Relaxed structures: P4/nmm ZrSiSe(001) on Pm-3m SrTiO3(100)

5 cells of ZrSiSe(001) on 4 of SrTiO3(100), with [2-10] along [010]; the film is strained by −3.3% and −3.3% in the plane and +4.7% along its normal. The learned potential PET-MAD placed the film on the substrate, for up to three pairs of terminations. DFT then relaxed up to 6 Å on each side of the interface, with the rest of the substrate held and the rest of the film rigid, and the same atoms of each slab alone.

The interface (60 O, 20 Se, 20 Si, 20 Sr, 20 Ti and 20 Zr atoms), relaxed in r2SCAN+rVV10:
160
Lattice="7.804 0 0 0 7.804 0 0 0 50.4" pbc="T T F"
O 1.989 0.034 7.132
O 5.891 0.034 7.132
O 0.046 1.979 7.138
O 3.948 1.979 7.138
O 1.989 3.936 7.132
O 5.891 3.936 7.132
O 0.046 5.881 7.138
O 3.948 5.881 7.138
Ti 1.89 1.905 7.226
Ti 5.792 1.905 7.226
Ti 1.89 5.807 7.226
Ti 5.792 5.807 7.226
Sr 3.867 3.886 8.966
Sr 7.769 3.886 8.966
Sr 3.867 7.788 8.966
Sr 7.769 7.788 8.966
O 1.97 1.957 9.067
O 5.872 1.957 9.067
O 1.97 5.859 9.067
O 5.872 5.859 9.067
O 1.979 0.001 11.018
O 5.881 0.001 11.018
Ti 1.908 1.948 11.034
Ti 5.81 1.948 11.034
O 0.022 1.952 11.017
O 3.924 1.952 11.017
O 1.979 3.902 11.018
O 5.881 3.902 11.018
Ti 1.908 5.85 11.034
Ti 5.81 5.85 11.034
O 0.022 5.854 11.017
O 3.924 5.854 11.017
Sr 0 0 12.956
Sr 3.902 0 12.956
O 1.951 1.951 12.956
O 5.853 1.951 12.956
Sr 0 3.902 12.956
Sr 3.902 3.902 12.956
O 1.951 5.853 12.956
O 5.853 5.853 12.956
O 1.951 0 14.907
O 5.853 0 14.907
O 0 1.951 14.907
Ti 1.951 1.951 14.907
O 3.902 1.951 14.907
Ti 5.853 1.951 14.907
O 1.951 3.902 14.907
O 5.853 3.902 14.907
O 0 5.853 14.907
Ti 1.951 5.853 14.907
O 3.902 5.853 14.907
Ti 5.853 5.853 14.907
Sr 0 0 16.858
Sr 3.902 0 16.858
O 1.951 1.951 16.858
O 5.853 1.951 16.858
Sr 0 3.902 16.858
Sr 3.902 3.902 16.858
O 1.951 5.853 16.858
O 5.853 5.853 16.858
O 1.951 0 18.809
O 5.853 0 18.809
O 0 1.951 18.809
Ti 1.951 1.951 18.809
O 3.902 1.951 18.809
Ti 5.853 1.951 18.809
O 1.951 3.902 18.809
O 5.853 3.902 18.809
O 0 5.853 18.809
Ti 1.951 5.853 18.809
O 3.902 5.853 18.809
Ti 5.853 5.853 18.809
Sr 0 0 20.726
Sr 3.902 -0.001 20.719
O 1.94 1.95 20.739
O 5.85 1.963 20.739
Sr 0 3.902 20.722
Sr 3.901 3.902 20.723
O 1.954 5.84 20.739
O 5.864 5.855 20.739
O 5.793 0.008 22.689
O 7.795 1.89 22.714
O 3.893 2.02 22.694
O 1.881 3.893 22.717
O 5.923 3.91 22.717
O 3.911 5.784 22.694
O 0.009 5.914 22.715
O 2.011 7.795 22.688
Ti 1.947 1.948 22.757
Ti 5.85 1.952 22.757
Ti 1.953 5.851 22.758
Ti 5.856 5.855 22.757
Sr 3.901 0 24.453
Sr 7.802 0 24.496
Sr 3.902 3.901 24.494
Sr 7.802 3.902 24.488
O 1.932 1.903 24.646
O 5.81 1.968 24.647
O 1.996 5.836 24.647
O 5.872 5.899 24.647
Se 7.035 1.534 27.643
Se 2.339 3.109 27.643
Se 5.46 4.642 27.642
Se 0.764 6.216 27.643
Se 3.899 7.777 27.673
Zr 4.682 2.318 28.85
Zr 6.245 6.994 28.85
Zr 1.554 0.756 28.85
Zr 7.802 3.875 28.86
Zr 3.116 5.432 28.85
Si 5.461 0.752 31.019
Si 3.12 1.535 31.019
Si 0.78 2.314 31.021
Si 6.24 3.093 31.021
Si 3.9 3.875 31.02
Si 1.558 4.657 31.021
Si 7.019 5.436 31.021
Si 4.679 6.216 31.019
Si 2.338 6.998 31.019
Si 7.801 7.777 31.02
Zr 7.021 1.534 33.197
Zr 2.339 3.095 33.197
Zr 5.46 4.655 33.197
Zr 0.778 6.216 33.197
Zr 3.9 7.777 33.197
Se 1.558 0.754 34.318
Se 4.68 2.315 34.318
Se 7.801 3.875 34.318
Se 3.119 5.436 34.318
Se 6.24 6.997 34.318
Se 7.019 1.53 36.655
Se 2.337 3.091 36.655
Se 5.459 4.651 36.655
Se 0.776 6.212 36.655
Se 3.898 7.773 36.655
Zr 1.557 0.748 37.776
Zr 4.679 2.309 37.776
Zr 7.8 3.87 37.776
Zr 3.118 5.431 37.776
Zr 6.239 6.991 37.776
Si 5.452 0.745 39.945
Si 3.114 1.529 39.945
Si 0.77 2.306 39.945
Si 6.236 3.09 39.945
Si 3.891 3.867 39.945
Si 1.553 4.65 39.945
Si 7.013 5.428 39.945
Si 4.675 6.211 39.945
Si 2.33 6.988 39.945
Si 7.796 7.772 39.945
Zr 7.01 1.528 42.103
Zr 2.328 3.089 42.103
Zr 5.449 4.649 42.103
Zr 0.767 6.21 42.103
Zr 3.889 7.771 42.103
Se 1.547 0.748 43.303
Se 4.668 2.309 43.303
Se 7.79 3.869 43.303
Se 3.108 5.43 43.303
Se 6.229 6.991 43.303

The strained slab of P4/nmm ZrSiSe(001) alone (20 Se, 20 Si and 20 Zr atoms), relaxed in r2SCAN+rVV10:
60
Lattice="7.804 0 0 0 7.804 0 0 0 28.8" pbc="T T F"
Se 7.02 1.534 6.572
Se 2.338 3.095 6.572
Se 5.459 4.655 6.572
Se 0.777 6.216 6.572
Se 3.899 7.777 6.572
Zr 1.558 0.753 7.758
Zr 4.679 2.314 7.759
Zr 7.801 3.875 7.758
Zr 3.118 5.436 7.758
Zr 6.24 6.996 7.758
Si 5.46 0.753 9.936
Si 3.119 1.532 9.936
Si 0.778 2.313 9.936
Si 6.241 3.093 9.936
Si 3.899 3.875 9.936
Si 1.558 4.654 9.936
Si 7.021 5.435 9.936
Si 4.68 6.215 9.936
Si 2.338 6.996 9.936
Si 7.801 7.776 9.936
Zr 7.022 1.532 12.112
Zr 2.339 3.092 12.112
Zr 5.461 4.653 12.112
Zr 0.779 6.214 12.112
Zr 3.9 7.775 12.112
Se 1.559 0.752 13.233
Se 4.68 2.312 13.233
Se 7.802 3.873 13.233
Se 3.119 5.434 13.233
Se 6.241 6.995 13.233
Se 7.02 1.528 15.569
Se 2.338 3.088 15.569
Se 5.459 4.649 15.569
Se 0.777 6.21 15.569
Se 3.898 7.771 15.569
Zr 1.558 0.746 16.691
Zr 4.679 2.307 16.691
Zr 7.801 3.867 16.691
Zr 3.118 5.428 16.691
Zr 6.24 6.989 16.691
Si 5.453 0.743 18.86
Si 3.115 1.526 18.86
Si 0.77 2.304 18.86
Si 6.236 3.087 18.86
Si 3.892 3.865 18.86
Si 1.554 4.648 18.86
Si 7.013 5.425 18.86
Si 4.675 6.209 18.86
Si 2.331 6.986 18.86
Si 7.797 7.77 18.86
Zr 7.011 1.526 21.017
Zr 2.329 3.087 21.017
Zr 5.45 4.647 21.017
Zr 0.768 6.208 21.017
Zr 3.889 7.769 21.017
Se 1.547 0.746 22.217
Se 4.669 2.306 22.217
Se 7.791 3.867 22.217
Se 3.108 5.428 22.217
Se 6.23 6.989 22.217

The interface (60 O, 20 Se, 20 Si, 20 Sr, 20 Ti and 20 Zr atoms), relaxed in r2SCAN+rVV10:
160
Lattice="7.804 0 0 0 7.804 0 0 0 50.4" pbc="T T F"
O 1.948 1.948 7.16
O 5.85 1.948 7.16
O 1.948 5.85 7.16
O 5.85 5.85 7.16
Sr 0.004 0.002 7.368
Sr 3.906 0.002 7.368
Sr 0.004 3.904 7.368
Sr 3.906 3.904 7.368
O 3.901 1.949 9.106
O 7.803 1.949 9.106
Ti 1.952 1.952 9.06
Ti 5.854 1.952 9.06
O 1.95 3.9 9.105
O 5.852 3.9 9.105
Ti 1.952 5.854 9.06
O 3.901 5.851 9.106
Ti 5.854 5.854 9.06
O 7.803 5.851 9.106
O 1.95 7.802 9.105
O 5.852 7.802 9.105
Sr 0.002 0.001 11.114
Sr 3.904 0.001 11.114
O 1.95 1.949 11.071
O 5.852 1.949 11.071
Sr 0.002 3.903 11.114
Sr 3.904 3.903 11.114
O 1.95 5.851 11.071
O 5.852 5.851 11.071
O 1.951 0 13.006
O 5.853 0 13.006
O 0 1.951 13.006
Ti 1.951 1.951 13.006
O 3.902 1.951 13.006
Ti 5.853 1.951 13.006
O 1.951 3.902 13.006
O 5.853 3.902 13.006
O 0 5.853 13.006
Ti 1.951 5.853 13.006
O 3.902 5.853 13.006
Ti 5.853 5.853 13.006
Sr 0 0 14.957
Sr 3.902 0 14.957
O 1.951 1.951 14.957
O 5.853 1.951 14.957
Sr 0 3.902 14.957
Sr 3.902 3.902 14.957
O 1.951 5.853 14.957
O 5.853 5.853 14.957
O 1.951 0 16.908
O 5.853 0 16.908
O 0 1.951 16.908
Ti 1.951 1.951 16.908
O 3.902 1.951 16.908
Ti 5.853 1.951 16.908
O 1.951 3.902 16.908
O 5.853 3.902 16.908
O 0 5.853 16.908
Ti 1.951 5.853 16.908
O 3.902 5.853 16.908
Ti 5.853 5.853 16.908
Sr 0 0 18.859
Sr 3.902 0 18.859
O 1.951 1.951 18.859
O 5.853 1.951 18.859
Sr 0 3.902 18.859
Sr 3.902 3.902 18.859
O 1.951 5.853 18.859
O 5.853 5.853 18.859
O 3.889 1.835 20.821
Ti 1.973 1.967 20.793
Ti 5.881 1.966 20.784
O 7.796 2.052 20.776
O 2.044 3.888 20.822
O 5.732 3.894 20.816
O 7.79 5.731 20.784
Ti 1.967 5.88 20.788
O 3.884 5.948 20.806
Ti 5.877 5.874 20.78
O 1.829 7.792 20.783
O 5.948 7.798 20.764
O 5.922 1.918 22.75
O 5.87 5.928 22.74
O 1.919 1.901 22.773
Sr 0 3.886 22.847
Sr 3.883 3.889 22.846
O 1.911 5.894 22.763
Sr 3.878 7.795 22.864
Sr 7.797 7.792 22.862
Ti 1.907 1.889 24.636
Ti 5.816 1.912 24.59
O 3.959 1.995 24.61
O 1.973 3.925 24.626
O 5.877 3.958 24.561
Ti 1.894 5.789 24.616
Ti 5.801 5.819 24.572
O 3.911 5.858 24.608
O 5.862 0.049 24.698
O 0.046 1.991 24.742
O 0.005 5.886 24.687
O 1.988 0.023 24.752
Se 2.877 1.869 27.625
Se 6.022 3.393 27.643
Se 1.362 5.002 27.636
Se 7.585 0.289 27.658
Se 4.492 6.537 27.651
Zr 5.249 1.071 28.83
Zr 0.559 2.636 28.823
Zr 3.689 4.2 28.825
Zr 6.813 5.762 28.831
Zr 2.124 7.326 28.822
Si 3.685 0.298 30.999
Si 1.345 1.08 30.999
Si 6.807 1.859 31.001
Si 4.465 2.638 30.999
Si 2.125 3.42 30.998
Si 7.59 4.199 30.999
Si 5.248 4.978 31
Si 2.907 5.761 30.999
Si 0.568 6.542 31.001
Si 6.028 7.319 31.003
Zr 7.588 0.298 33.177
Zr 2.906 1.859 33.177
Zr 6.027 3.42 33.177
Zr 1.345 4.981 33.177
Zr 4.467 6.541 33.177
Se 5.247 1.079 34.298
Se 0.564 2.64 34.298
Se 3.686 4.2 34.298
Se 6.808 5.761 34.298
Se 2.125 7.322 34.298
Se 7.587 0.294 36.634
Se 2.904 1.855 36.634
Se 6.026 3.415 36.634
Se 1.343 4.976 36.634
Se 4.465 6.537 36.634
Zr 5.246 1.073 37.755
Zr 0.563 2.634 37.755
Zr 3.685 4.195 37.755
Zr 6.806 5.756 37.755
Zr 2.124 7.316 37.755
Si 3.681 0.293 39.924
Si 1.337 1.07 39.925
Si 6.803 1.854 39.924
Si 4.458 2.631 39.925
Si 2.12 3.414 39.924
Si 7.58 4.192 39.925
Si 5.242 4.975 39.924
Si 2.897 5.753 39.925
Si 0.56 6.536 39.924
Si 6.019 7.313 39.925
Zr 7.577 0.292 42.082
Zr 2.895 1.853 42.082
Zr 6.017 3.414 42.082
Zr 1.334 4.975 42.082
Zr 4.456 6.535 42.082
Se 5.236 1.073 43.282
Se 0.553 2.634 43.282
Se 3.675 4.194 43.282
Se 6.796 5.755 43.282
Se 2.114 7.316 43.282
